Relaxed point defects in BiGa2S4 (P4/nnc)

Each is one defect in a periodic cell, named by the atoms that it adds and removes. Nearby atoms may have rearranged, and its site needn't be the most stable one. Unless it was free, the lattice is the bulk crystal's, which may come from another functional.

One interstitial Bi atom (Bi9Ga16S32, charge -1), loosely relaxed in r2SCAN:
57
Lattice="7.5939 7.5939 0 -7.5939 7.5939 0 0 0 12.1129" pbc="T T T"
Ga 1.968 5.701 0.022
Ga -5.651 5.78 0.026
Ga -1.855 9.564 0.102
Bi 1.913 1.972 1.363
S 6.917 8.248 1.397
S 0.677 4.541 1.515
S 3.073 7.02 1.545
Bi 1.878 9.567 1.463
S 4.469 10.693 1.501
S 0.699 12.163 1.543
S -4.457 6.993 1.552
S -0.653 8.289 1.59
S -3.093 10.698 1.645
Ga 5.694 9.38 2.944
Ga 1.86 5.766 3.037
Ga -5.705 5.81 3.059
Ga -1.898 9.458 3.128
S -0.719 3.057 4.408
S 0.69 7.053 4.532
S 4.432 8.261 4.508
S 3.039 4.534 4.571
S -4.499 4.591 4.582
Bi 1.929 9.557 4.611
S -0.66 10.715 4.61
S 0.601 14.56 4.559
Bi 1.887 1.984 4.686
S -3.101 8.288 4.683
Ga -1.976 1.98 5.976
Ga 1.776 5.733 6.08
Ga -1.769 9.434 6.14
Ga 1.799 13.354 6.08
S 0.137 4.511 7.075
Bi 5.651 5.727 7.538
Bi -2.078 5.818 7.535
S 6.756 8.309 7.536
S 4.36 10.751 7.506
S -4.673 7.076 7.59
S -0.538 8.199 7.631
S 0.674 12.095 7.628
S 3.063 6.715 7.679
S -2.864 10.662 7.738
Bi 1.804 2.565 8.053
Ga 5.519 9.525 9.043
Ga 2.174 5.026 9.099
Ga -5.719 5.752 9.124
Ga -1.607 9.454 9.223
S 0.808 6.537 10.384
S -0.777 3.101 10.524
S -4.475 4.538 10.611
S -6.823 7.046 10.624
S 4.391 8.255 10.575
Bi -1.808 5.684 10.684
Bi 5.792 5.798 10.722
S -2.959 8.3 10.653
S -0.529 10.754 10.747
S 3.48 4.446 10.993
Ga 5.641 9.478 12.07

One interstitial Bi atom (Bi9Ga16S32, charge -3), loosely relaxed in r2SCAN:
57
Lattice="7.5939 7.5939 0 -7.5939 7.5939 0 0 0 12.1129" pbc="T T T"
Ga -1.598 10.038 0.131
S 3.714 6.403 1.054
S 0.64 4.518 1.446
Bi 1.657 1.889 1.503
S -4.417 7.03 1.486
S -0.853 8.219 1.52
S 6.656 8.224 1.508
S 4.334 10.7 1.485
S 1.204 11.88 1.463
Bi -1.408 12.517 1.527
S -3.548 10.473 1.714
Bi 1.782 8.584 1.782
Ga 1.775 6.039 2.88
Ga -5.455 5.693 3.013
Ga -2.112 9.334 3.048
Ga 5.513 9.519 2.987
S 2.889 4.613 4.403
S -6.823 6.884 4.446
S -0.786 3.139 4.467
S -0.809 10.604 4.487
Bi 1.754 1.972 4.569
S -4.381 4.456 4.574
S -3.261 8.183 4.637
S 4.376 8.302 4.575
S 0.353 6.957 4.827
Bi 1.682 9.362 4.755
Ga -5.594 5.732 6.013
Ga 1.785 5.711 6.036
Ga 5.628 9.541 6.027
Ga -1.977 9.435 6.065
Bi -1.839 13.285 7.291
S -0.693 0.739 7.485
Bi -1.841 5.78 7.526
S 3.129 6.818 7.527
S -3.121 10.739 7.522
S 0.749 12.134 7.489
S -3.092 3.202 7.567
S 0.639 4.423 7.574
S -4.448 6.992 7.564
S -0.695 8.318 7.607
Ga 1.994 5.553 9.043
Ga -5.674 5.739 9.045
Ga -1.86 1.957 9.052
Ga -1.857 9.618 9.095
S -0.438 10.883 10.298
S 3.132 4.14 10.425
S -4.32 4.61 10.503
S 4.457 8.352 10.474
S -0.711 3.158 10.63
S 0.882 6.799 10.604
S -6.875 6.913 10.607
Bi -1.766 5.869 10.684
Bi -1.904 13.263 10.665
S -2.862 8.491 10.759
Ga 2.09 5.382 12.031
Ga -5.526 5.75 12.061
Ga 5.542 9.535 12.085

One interstitial Bi atom (Bi9Ga16S32, charge -2, atomic moments summing to 0.7 μB), loosely relaxed in r2SCAN:
57
Lattice="7.5939 7.5939 0 -7.5939 7.5939 0 0 0 12.1129" pbc="T T T"
Ga 1.973 5.699 0.021
Ga -1.856 9.573 0.069
Bi 1.916 1.956 1.436
S 6.916 8.261 1.412
Bi 1.9 9.547 1.442
S 0.69 4.53 1.517
S -4.462 6.982 1.533
S -0.642 8.283 1.544
S 4.477 10.698 1.541
S 0.711 12.147 1.518
S 3.091 6.998 1.562
S -3.087 10.678 1.635
Ga 1.872 5.733 3.047
Ga -5.708 5.801 3.044
Ga 5.726 9.396 2.981
Ga -1.886 9.427 3.102
S -0.687 3.069 4.455
S 0.702 7.066 4.502
S 4.469 8.27 4.539
S 3.019 4.523 4.619
S -4.489 4.582 4.558
Bi 1.952 9.561 4.608
S -0.635 10.699 4.56
S 0.602 14.54 4.552
S -3.068 8.257 4.666
Bi 1.89 1.971 4.803
Ga -1.95 1.995 6.021
Ga 1.746 5.775 6.089
Ga -1.753 9.441 6.107
Ga 1.79 13.314 6.07
S 0.125 4.607 7.127
Bi 5.629 5.751 7.541
Bi -2.057 5.892 7.496
S 4.37 10.781 7.514
S -4.732 7.065 7.557
S -0.516 8.254 7.632
S 6.798 8.353 7.578
S -2.917 10.659 7.643
S 0.662 12.066 7.612
S 3.033 6.684 7.712
Bi 1.817 2.337 8.165
Ga 2.075 4.928 9.064
Ga -5.731 5.732 9.101
Ga 5.526 9.558 9.055
Ga -1.672 9.511 9.17
S 0.812 6.561 10.406
S -0.769 3.119 10.545
S -4.467 4.536 10.591
S -6.815 7.04 10.608
S -2.977 8.326 10.621
S 4.383 8.294 10.592
Bi -1.789 5.728 10.692
Bi 5.761 5.821 10.691
S -0.567 10.779 10.705
S 3.47 4.448 10.985
Ga -5.646 5.77 12.111
Ga 5.645 9.5 12.087

One interstitial Ga atom (Bi8Ga17S32, charge +3), loosely relaxed in r2SCAN:
57
Lattice="7.5939 7.5939 0 -7.5939 7.5939 0 0 0 12.1129" pbc="T T T"
Ga -1.885 1.93 0.024
Ga -1.789 9.194 0.019
Ga -1.427 12.193 0.518
S -0.629 0.714 1.541
Bi 1.764 1.914 1.468
S 0.651 4.48 1.535
S -4.536 6.936 1.549
S 3.138 6.863 1.549
Bi 1.969 9.301 1.484
S -2.914 10.698 1.507
S 4.446 10.665 1.546
S 0.685 12.063 1.488
S -0.651 8.085 1.626
Ga -1.885 1.919 3.068
Ga 1.863 5.683 3.063
Ga -5.75 5.786 3.083
Ga -1.781 9.412 3.104
S 3.128 4.458 4.549
S 3.045 12.086 4.523
S -0.692 3.144 4.576
S 0.689 6.911 4.592
S 4.515 8.23 4.56
S -3.127 8.325 4.577
S -0.611 10.7 4.571
S 0.599 14.538 4.588
Bi 1.877 1.939 4.66
Bi 1.931 9.446 4.651
Ga -1.918 1.931 6.076
Ga 1.887 5.66 6.086
Ga -1.886 9.508 6.102
Ga 1.882 13.294 6.074
Bi 5.694 5.753 6.589
Bi -1.904 5.716 7.492
S -4.487 6.934 7.548
S 0.678 4.452 7.585
S 3.261 6.793 7.556
S 6.786 8.135 7.562
S -0.694 8.294 7.619
S 4.438 10.71 7.575
S -2.973 10.9 7.586
S 0.493 12.219 7.568
Ga 1.952 5.596 9.092
Ga -5.775 5.822 9.069
Ga 5.593 9.451 9.077
Ga -1.846 9.575 9.132
Bi 5.619 5.907 10.377
S -4.539 4.542 10.536
S -0.722 3.064 10.551
S 3.193 4.452 10.643
Bi -1.908 5.661 10.612
S 0.713 6.85 10.568
S -6.956 7.015 10.632
S -3.106 8.268 10.567
S 4.421 8.241 10.683
S -0.552 10.613 10.778
Ga 1.895 5.653 12.11
Ga -5.673 5.776 12.068

One interstitial Ga atom (Bi8Ga17S32, charge -1), relaxed in r2SCAN:
57
Lattice="7.5939 7.5939 0 -7.5939 7.5939 0 0 0 12.1129" pbc="T T T"
Bi -5.697 9.484 1.439
Bi 1.895 9.503 1.439
S -0.686 0.762 1.5
S -3.14 3.166 1.514
S 0.625 4.439 1.507
S -4.418 6.921 1.504
S 3.022 6.895 1.519
S -0.658 8.225 1.509
S -3.112 10.626 1.517
S 0.765 12.074 1.516
Ga 5.645 5.741 1.911
Ga -1.906 1.973 3.031
Ga -5.607 5.711 3.035
Ga 1.805 5.667 3.038
Ga -1.878 9.412 3.037
S -0.647 3.145 4.53
S -4.431 4.454 4.534
S 3.083 4.485 4.514
S -6.851 6.918 4.512
S 0.64 6.925 4.539
S -3.12 8.221 4.53
S 4.496 8.298 4.502
S -0.671 10.658 4.516
Bi -5.673 9.498 4.623
Bi 1.921 9.488 4.614
Ga -1.869 1.908 6.041
Ga -5.657 5.688 6.05
Ga -1.907 9.46 6.045
Ga 1.89 5.724 6.053
Bi -1.879 13.285 7.29
Bi -1.888 5.697 7.496
S 3.118 6.938 7.524
S 6.914 8.264 7.526
S -3.113 10.702 7.513
S 0.679 12.09 7.517
S -3.099 3.115 7.561
S 0.691 4.494 7.574
S -4.464 6.912 7.582
S -0.683 8.27 7.579
Ga 1.957 5.719 9.062
Ga 5.698 9.438 9.06
Ga -1.907 9.54 9.065
Ga 1.85 13.293 9.068
S -0.689 3.132 10.553
S -4.468 4.475 10.559
S 3.117 4.497 10.63
Bi -1.904 5.698 10.619
S -6.897 6.917 10.637
S 0.666 6.912 10.56
S -3.119 8.266 10.562
S 4.483 8.284 10.633
S -0.695 10.705 10.633
Bi 5.685 5.707 10.879
Ga -1.926 1.973 12.084
Ga -5.629 5.715 12.086
Ga 1.823 5.664 12.086
Ga -1.876 9.427 12.09

One interstitial Ga atom (Bi8Ga17S32, charge -3), loosely relaxed in r2SCAN:
57
Lattice="7.5939 7.5939 0 -7.5939 7.5939 0 0 0 12.1129" pbc="T T T"
Ga 5.373 9.747 0.022
Ga 5.692 5.712 0.871
S 6.704 8.377 1.422
Bi -5.748 9.38 1.381
Bi 1.968 9.42 1.364
S 0.564 4.324 1.526
S 3.022 6.717 1.514
S -0.68 8.175 1.49
S -3.178 10.528 1.53
S 0.848 12.031 1.464
S -4.362 6.889 1.562
S -3.182 3.366 1.74
Ga -1.947 1.985 3.048
Ga 1.799 5.537 3.011
Ga -5.552 5.594 3.031
Ga -1.888 9.346 3.023
S -0.622 3.117 4.526
S 3.05 4.335 4.488
S 0.614 6.803 4.491
S 4.53 8.271 4.525
Bi -5.717 9.389 4.548
S -0.656 10.586 4.497
S 0.744 14.388 4.474
S -3.108 8.192 4.569
Bi 1.926 9.361 4.623
S 3.136 11.954 4.612
Ga 1.86 5.603 6.012
Ga -1.796 1.854 6.061
Ga -5.647 5.652 6.087
Ga -1.877 9.435 6.074
S 3.184 6.894 7.25
S -0.409 0.621 7.332
Bi -1.767 13.331 7.305
Bi -1.725 5.55 7.533
S -4.368 6.905 7.503
S -2.959 2.984 7.639
S -0.638 8.227 7.572
S -3.003 10.715 7.57
S 0.818 4.496 7.681
S 0.748 12.128 7.654
Ga -5.64 5.879 9.11
Ga 5.789 9.079 9.111
Ga -1.775 9.532 9.115
Ga 2.386 5.761 9.186
Bi 4.937 6.686 10.17
S -4.372 4.585 10.523
S -3.03 8.205 10.538
S -0.782 3.005 10.623
Bi -1.761 5.669 10.623
S 0.804 6.815 10.594
S 2.878 3.976 10.701
S -6.725 7.073 10.677
S -0.641 10.7 10.674
S 3.562 8.923 11.182
Ga 1.839 5.402 12.057
Ga -5.559 5.755 12.064
Ga -1.849 9.431 12.068

One interstitial Ga atom (Bi8Ga17S32, charge +2, atomic moments summing to 0.7 μB), loosely relaxed in r2SCAN:
57
Lattice="7.5939 7.5939 0 -7.5939 7.5939 0 0 0 12.1129" pbc="T T T"
Ga -1.711 12.934 1.153
S -0.641 0.668 1.524
Bi 1.83 1.88 1.465
S 0.673 4.456 1.509
S -4.515 6.91 1.514
S 3.132 6.862 1.533
S -0.655 8.233 1.5
Bi 1.959 9.366 1.466
S 4.477 10.649 1.531
S -2.99 10.763 1.517
S 0.638 12.078 1.507
Ga -1.808 9.446 3.047
Ga 1.866 5.644 3.055
Ga -5.704 5.727 3.058
Ga 5.702 9.478 3.065
S -0.665 3.104 4.546
S 3.114 4.441 4.545
S 0.678 6.892 4.546
S -3.108 8.274 4.503
S -0.624 10.682 4.545
S 3.093 12.044 4.513
S 4.509 8.229 4.56
Bi 1.93 9.437 4.634
Bi -5.693 9.479 4.634
S 0.657 14.5 4.559
Ga -1.889 9.46 6.044
Ga -1.882 1.898 6.073
Ga 1.879 5.66 6.069
Ga 1.905 13.256 6.056
Bi 5.689 5.696 7.113
Bi -1.907 5.681 7.512
S -3.078 10.744 7.534
S 0.672 4.445 7.579
S -4.479 6.899 7.554
S 3.151 6.867 7.556
S -0.683 8.248 7.562
S 6.893 8.218 7.576
S 4.465 10.69 7.569
S 0.625 12.085 7.559
Ga 1.911 5.649 9.073
Ga -1.871 9.505 9.057
Ga 5.664 9.465 9.079
Ga 1.872 13.308 9.061
Bi 5.688 5.701 10.419
S -0.709 3.094 10.591
S 3.155 4.443 10.591
S 0.699 6.875 10.587
S 4.467 8.218 10.609
S -3.085 8.3 10.594
S -0.63 10.734 10.561
S 3.087 12.092 10.587
S 0.641 14.533 10.578
Bi -1.907 5.694 10.664
Ga 1.895 5.642 12.086
Ga -5.705 5.739 12.07
Ga -1.8 9.469 12.067
Ga 5.685 9.474 12.096

One interstitial Ga atom (Bi8Ga17S32, charge -2, atomic moments summing to 0.6 μB), loosely relaxed in r2SCAN:
57
Lattice="7.5939 7.5939 0 -7.5939 7.5939 0 0 0 12.1129" pbc="T T T"
Ga -1.877 13.306 1.063
S 6.727 8.374 1.418
Bi -5.738 9.397 1.417
Bi 1.97 9.422 1.366
S 0.63 4.368 1.519
S -4.38 6.886 1.509
S -0.684 8.193 1.481
S -3.189 10.551 1.529
S 0.813 12.036 1.462
S 3.031 6.786 1.578
S -3.205 3.311 1.677
Ga -5.553 5.609 3
Ga -1.897 9.356 3.017
Ga 5.627 9.551 3.03
Ga 1.813 5.562 3.062
S 0.749 14.4 4.45
S -0.645 3.133 4.477
S 3.073 4.371 4.545
S 4.525 8.26 4.548
S -0.661 10.596 4.488
S 0.656 6.832 4.563
S -3.126 8.208 4.561
Bi -5.729 9.407 4.573
Bi 1.928 9.396 4.613
S 3.17 11.974 4.563
Ga -1.773 1.867 6.043
Ga -5.637 5.645 6.033
Ga 1.889 5.623 6.081
Ga -1.88 9.439 6.063
S -0.318 0.653 7.264
Bi -1.728 13.305 7.303
Bi -1.853 5.561 7.511
S 3.126 6.812 7.549
S -4.394 6.879 7.508
S 0.702 4.375 7.597
S -0.679 8.208 7.572
S -2.984 10.751 7.558
S 0.752 12.068 7.567
S -2.919 2.929 7.682
Ga 1.978 5.564 9.108
Ga -5.655 5.77 9.069
Ga 5.998 9.108 9.099
Ga -1.796 9.533 9.112
Bi 5.315 6.708 10.267
S -4.419 4.498 10.529
S -3.09 8.251 10.539
S 3.068 4.312 10.649
S 0.704 6.821 10.575
S -6.738 7.019 10.596
S -0.749 3.074 10.665
Bi -1.861 5.666 10.652
S -0.664 10.715 10.663
S 3.613 8.746 11.106
Ga -5.596 5.726 12.045
Ga 1.868 5.549 12.09
Ga -1.868 9.442 12.062
Ga 5.37 9.684 12.085

One interstitial Ga atom (Bi8Ga17S32, charge -4, atomic moments summing to 0.6 μB), loosely relaxed in r2SCAN:
57
Lattice="7.5939 7.5939 0 -7.5939 7.5939 0 0 0 12.1129" pbc="T T T"
Ga 5.691 5.8 0.996
Bi 1.893 1.939 1.249
S 6.735 8.418 1.383
Bi 1.984 9.445 1.379
S 2.975 6.722 1.523
S -4.363 6.913 1.511
S -0.631 8.192 1.493
S 0.834 12.057 1.456
S 0.478 4.373 1.612
S -3.1 10.536 1.585
S -3.167 3.393 1.681
Ga -1.912 2.031 3.004
Ga -5.551 5.649 2.998
Ga 1.78 5.564 3.056
Ga -1.839 9.331 3.056
S -0.622 3.131 4.536
S 3.066 4.39 4.517
S 0.624 6.849 4.542
S 4.552 8.292 4.456
S -0.633 10.582 4.542
S 0.75 14.429 4.451
S -3.09 8.178 4.571
Bi -5.69 9.446 4.553
Bi 1.968 9.379 4.635
S 3.141 12.002 4.582
Ga -1.801 1.842 6.034
Ga -5.656 5.69 6.064
Ga 1.898 5.665 6.07
Ga -1.872 9.404 6.09
S 3.221 7.025 7.214
S -0.439 0.586 7.31
Bi -1.834 13.33 7.254
Bi -1.734 5.498 7.514
S -4.389 6.924 7.502
S -0.648 8.204 7.598
S 4.613 10.544 7.621
S -3.026 10.691 7.567
S 0.743 12.13 7.608
S 0.822 4.467 7.651
Ga -5.657 5.861 9.084
Ga 5.76 9.017 9.095
Ga -1.794 9.52 9.121
Ga 2.47 5.556 9.199
Bi 4.974 6.58 10.183
S -4.411 4.56 10.509
S -0.81 2.979 10.585
Bi -1.741 5.627 10.604
S 0.795 6.741 10.563
S -6.735 7.08 10.641
S -3.01 8.205 10.574
S -0.652 10.718 10.65
S 2.767 3.752 10.999
S 3.549 8.831 11.172
Ga -5.568 5.771 12.04
Ga 1.765 5.39 12.096
Ga -1.826 9.456 12.082
Ga 5.349 9.712 12.096

One interstitial S atom (Bi8Ga16S33, charge +2), loosely relaxed in r2SCAN:
57
Lattice="7.5939 7.5939 0 -7.5939 7.5939 0 0 0 12.1129" pbc="T T T"
Ga -5.597 5.698 0.014
Ga -1.899 9.508 0.039
Ga 1.859 5.641 0.068
S 5.866 6.261 1.088
S 6.748 8.107 1.304
S 0.657 4.34 1.542
S -4.331 6.88 1.546
Bi -5.514 9.449 1.493
Bi 1.797 9.456 1.466
S 0.851 12.04 1.549
S -0.738 8.267 1.577
S -3.174 10.687 1.591
S 4.417 10.672 1.554
S 2.86 6.934 1.651
Ga -5.542 5.64 3.049
Ga 5.556 9.342 2.997
Ga 1.712 5.646 3.108
Ga -1.927 9.464 3.105
S -0.692 2.944 4.409
S -6.853 6.883 4.502
S 3.084 4.465 4.569
S 4.416 8.159 4.565
Bi 1.829 9.465 4.649
S -0.691 10.743 4.571
S 3.141 11.993 4.622
S 0.591 6.867 4.685
S -3.101 8.276 4.653
Bi -5.67 9.437 4.651
Ga 5.686 9.461 6.011
Ga 1.881 5.645 6.126
Ga -5.667 5.682 6.076
Ga -1.863 9.507 6.137
Bi 5.671 5.691 6.542
S -3.069 3.148 7.498
Bi -1.837 5.736 7.5
S 6.78 8.097 7.528
S 3.302 6.754 7.577
S -4.448 6.921 7.553
S -0.622 8.347 7.646
S -2.953 10.922 7.603
S 0.506 12.245 7.578
S 0.716 4.426 7.653
Ga 5.602 9.452 9.029
Ga -5.724 5.814 9.09
Ga 2.023 5.573 9.158
Ga -1.745 9.646 9.163
S -0.762 3.08 10.547
S -4.476 4.52 10.519
S 4.321 8.288 10.542
Bi -1.878 5.736 10.621
Bi 5.792 5.883 10.646
S 0.733 6.836 10.583
S -3.047 8.355 10.559
S -6.823 7.032 10.677
S 3.26 4.495 10.754
S -0.635 10.836 10.774
Ga 5.481 9.582 12.001

One interstitial S atom (Bi8Ga16S33, charge +4), loosely relaxed in r2SCAN:
57
Lattice="7.5939 7.5939 0 -7.5939 7.5939 0 0 0 12.1129" pbc="T T T"
Ga -1.882 1.924 0.029
Ga 1.86 5.667 0.022
S -1.534 12.747 1.279
S -2.679 11.02 1.407
S 0.466 12.179 1.437
S -0.68 8.216 1.531
Bi 2.022 9.289 1.526
S -0.559 0.798 1.591
Bi 1.758 1.981 1.586
S 0.599 4.5 1.559
S -4.591 6.91 1.563
S 3.071 6.891 1.597
S 4.459 10.654 1.571
Ga -1.879 1.956 3.127
Ga 1.774 5.704 3.112
Ga -1.72 9.498 3.073
Ga 1.777 13.408 3.112
S 3.088 4.475 4.545
S -3.148 8.408 4.452
S 3.004 12.092 4.498
S 4.516 8.227 4.579
S -0.587 10.737 4.572
S 0.559 14.556 4.62
Bi 1.846 1.989 4.706
S -0.716 3.17 4.66
S 0.652 6.931 4.651
Bi 1.938 9.436 4.658
Ga -1.912 9.504 6.045
Ga 1.879 5.668 6.13
Ga 5.652 9.506 6.137
Ga 1.87 13.294 6.075
Bi 5.694 5.768 6.521
Bi -1.92 5.654 7.506
S -0.731 8.245 7.534
S -2.989 10.904 7.532
S 0.701 4.432 7.626
S 3.299 6.769 7.591
S -4.491 6.918 7.553
S 6.773 8.09 7.588
S 4.396 10.651 7.641
S 0.465 12.211 7.556
Ga -1.828 9.551 9.037
Ga 1.997 5.563 9.127
Ga -5.791 5.803 9.057
Ga 5.557 9.37 9.139
Bi -1.863 13.201 10.373
S -0.496 10.73 10.528
S -0.759 3.076 10.554
S -4.57 4.568 10.575
S 0.721 6.839 10.561
S -3.044 8.359 10.59
S 0.553 14.611 10.601
S 3.202 4.417 10.738
Bi -1.901 5.682 10.663
S 4.505 8.108 10.771
Ga -5.7 5.879 12.017
Ga -1.636 9.426 11.99

One interstitial S atom (Bi8Ga16S33, charge +3, atomic moments summing to 0.7 μB), loosely relaxed in r2SCAN:
57
Lattice="7.5939 7.5939 0 -7.5939 7.5939 0 0 0 12.1129" pbc="T T T"
Ga 1.864 5.645 0.02
Ga -1.88 9.462 0.024
S 5.861 6.223 1.234
S 6.684 8.077 1.379
S -4.372 6.89 1.547
Bi -5.495 9.492 1.502
Bi 1.792 9.476 1.512
S 0.755 12.093 1.52
S 0.709 4.408 1.556
S 2.982 6.965 1.56
S -0.701 8.24 1.569
S -3.149 10.651 1.587
S 4.445 10.694 1.554
Ga -5.607 5.689 3.055
Ga 1.844 5.667 3.09
Ga -1.905 9.418 3.11
Ga 5.542 9.424 3.072
S -0.681 2.989 4.462
S -6.884 6.92 4.519
S 3.148 4.47 4.563
S 0.656 6.874 4.622
S 4.414 8.185 4.577
S -3.102 8.253 4.648
S -0.691 10.727 4.558
S 3.103 12.021 4.589
Bi -5.648 9.452 4.66
Bi 1.827 9.479 4.661
Ga 5.695 9.467 6.043
Ga 1.896 5.646 6.102
Ga -5.677 5.696 6.08
Ga -1.868 9.496 6.13
Bi 5.67 5.678 6.543
S -3.085 3.127 7.527
Bi -1.853 5.719 7.485
S 6.784 8.081 7.542
S 0.717 4.426 7.616
S 3.305 6.761 7.563
S -4.464 6.922 7.567
S -0.622 8.33 7.63
S -2.966 10.909 7.59
S 0.498 12.226 7.567
Ga 5.609 9.43 9.043
Ga 2.014 5.574 9.12
Ga -5.75 5.805 9.083
Ga -1.754 9.627 9.139
S -4.493 4.525 10.531
S -0.757 3.052 10.571
Bi -1.883 5.728 10.637
Bi 5.752 5.822 10.632
S 0.733 6.837 10.56
S -3.044 8.333 10.552
S 4.32 8.254 10.564
S 3.239 4.464 10.726
S -6.879 7.021 10.67
S -0.641 10.818 10.761
Ga 5.46 9.582 11.997
Ga -5.605 5.734 12.1

One interstitial S atom (Bi8Ga16S33, charge -1, atomic moments summing to 0.7 μB), relaxed in r2SCAN:
57
Lattice="7.5939 7.5939 0 -7.5939 7.5939 0 0 0 12.1129" pbc="T T T"
S -2.395 11.68 0.844
S -0.68 8.359 1.382
Bi -5.814 9.338 1.395
Bi 1.984 9.463 1.449
S 0.742 4.445 1.499
S -4.388 6.912 1.466
S 3.142 6.878 1.528
S 6.78 8.157 1.451
S 0.86 12.027 1.521
S -3.1 3.116 1.552
S -3.585 10.455 2.392
Ga -5.545 5.674 3.009
Ga 1.916 5.673 3.048
Ga 5.722 9.429 3.024
Ga -1.884 9.161 3.106
S -0.604 3.042 4.502
S -6.839 6.905 4.456
S 0.628 6.979 4.459
Bi -5.558 9.426 4.474
S -0.675 10.582 4.471
S -4.413 4.466 4.577
S 4.494 8.264 4.557
Bi 1.906 9.478 4.611
S 3.029 4.584 4.699
S -2.961 7.92 4.691
Ga -1.864 1.916 6.04
Ga -5.663 5.74 6.027
Ga -1.843 9.398 6.039
Ga 1.789 5.837 6.081
Bi 5.645 5.728 7.358
S -3.089 3.153 7.536
Bi -1.918 5.773 7.53
S -3.07 10.68 7.48
S 0.653 12.16 7.505
S 0.598 4.596 7.595
S -4.513 6.996 7.567
S 3.063 7.045 7.551
S -0.597 8.253 7.583
S 6.891 8.274 7.58
Ga -1.812 9.558 9.023
Ga -5.721 5.749 9.052
Ga 1.867 5.826 9.062
Ga 5.663 9.514 9.076
S -0.395 10.788 10.312
S -4.429 4.523 10.511
S 3.1 4.536 10.453
S -0.747 3.166 10.606
S -6.887 6.924 10.63
S 4.438 8.29 10.574
S -2.992 8.479 10.644
Bi -1.869 13.25 10.578
Bi -1.891 5.82 10.682
S 0.693 6.963 10.659
Ga -1.633 9.822 11.996
Ga -5.618 5.67 12.081
Ga 1.96 5.656 12.092
Ga 5.643 9.491 12.093

Bi in place of one Ga atom (Bi9Ga15S32, charge +2), loosely relaxed in r2SCAN:
56
Lattice="7.5939 7.5939 0 -7.5939 7.5939 0 0 0 12.1129" pbc="T T T"
Ga 1.949 13.229 0.027
Ga -1.846 2.059 0.101
S -0.691 8.288 1.418
Bi 1.882 9.433 1.382
S 3.105 6.753 1.506
S 6.886 8.242 1.548
S -3.179 10.694 1.471
S 0.678 11.998 1.491
S -3.116 3.143 1.632
S -4.474 6.839 1.562
Bi -5.724 9.332 1.571
S 0.466 4.32 1.716
Ga 1.823 5.617 3.034
Ga -1.914 9.451 2.967
Ga 5.681 9.463 3.11
Ga 1.867 13.214 3.069
S 0.5 6.86 4.405
S -3.113 8.166 4.434
S 4.453 8.215 4.546
Bi 1.822 9.397 4.543
S -0.699 10.652 4.483
S 0.625 14.467 4.531
S 3.044 4.456 4.573
S 3.001 11.967 4.604
S -0.66 3.003 4.654
Bi -5.678 9.374 4.699
Ga 1.726 5.734 5.956
Ga -1.894 9.359 5.962
Ga 5.648 9.401 6.125
Ga 1.748 13.197 6.083
Bi 5.296 5.648 7.189
S 2.958 7.287 7.159
S -3.206 10.572 7.361
Bi -1.931 5.686 7.514
S -4.581 6.801 7.581
S 6.776 8.056 7.637
S -0.702 8.26 7.581
S 0.401 12.09 7.592
S -3.065 3.069 7.674
S 0.762 4.622 7.685
Ga 2.034 6.155 8.863
Ga -1.942 9.594 9.01
Ga 1.757 13.19 9.062
Ga -1.834 1.834 9.16
S 4.156 5.185 9.57
S -3.136 8.319 10.529
S -0.632 3.164 10.63
S -4.482 4.483 10.566
Bi -1.962 5.768 10.625
S 0.789 6.894 10.608
S -0.771 10.846 10.587
S 0.606 14.461 10.672
S 4.597 8.274 10.798
Bi 5.872 5.934 11.533
Bi 2.038 5.03 11.938
Ga -1.915 9.52 12.046

Bi in place of one Ga atom (Bi9Ga15S32, charge +4), loosely relaxed in r2SCAN:
56
Lattice="7.5939 7.5939 0 -7.5939 7.5939 0 0 0 12.1129" pbc="T T T"
S 6.918 8.235 1.428
Bi -5.538 9.422 1.441
S -3.097 3.108 1.457
S -0.651 8.316 1.466
Bi 1.856 9.578 1.472
S -3.121 10.72 1.525
S 0.705 12.191 1.459
S 0.58 4.441 1.614
S -4.338 6.93 1.551
S 3.149 7.017 1.664
Ga 5.619 9.435 2.991
Ga -1.868 9.479 3.044
Ga 1.839 5.695 3.113
Ga -5.66 5.789 3.064
S 4.399 8.198 4.439
S -0.707 3.01 4.477
S 3.144 4.45 4.461
S -6.96 6.962 4.49
S -0.663 10.767 4.497
S 0.645 6.924 4.569
S -3.099 8.303 4.569
Bi -5.686 9.476 4.609
Bi 1.867 9.53 4.595
S 3.051 12.081 4.563
Ga 1.921 5.626 5.972
Ga 5.639 9.373 5.977
Ga -1.861 9.579 6.024
Ga 1.764 13.309 6.038
S 0.641 4.434 7.447
Bi -2.007 5.666 7.37
S 3.248 6.827 7.451
S 6.837 8.04 7.461
S 4.499 10.602 7.547
S -3.102 10.874 7.521
S 0.469 12.089 7.534
S -4.571 6.838 7.604
S -0.776 8.296 7.601
Bi 5.616 5.669 8.273
Ga 1.899 5.636 8.865
Ga 5.772 9.367 9.009
Ga 1.817 13.145 9.049
Ga -1.972 9.584 9.073
S 0.613 7.066 10.22
S 3.148 4.43 10.404
S -0.698 3.109 10.493
Bi -1.997 5.677 10.504
S 4.685 8.001 10.625
S -3.13 8.317 10.578
S -0.798 10.919 10.615
S 3.125 12.007 10.556
S -6.881 6.914 10.674
Ga -1.895 1.95 12.036
Bi 1.83 5.783 12.009
Bi -1.353 13.552 11.973
Ga -5.472 5.724 12.109
Ga -1.898 9.529 12.082
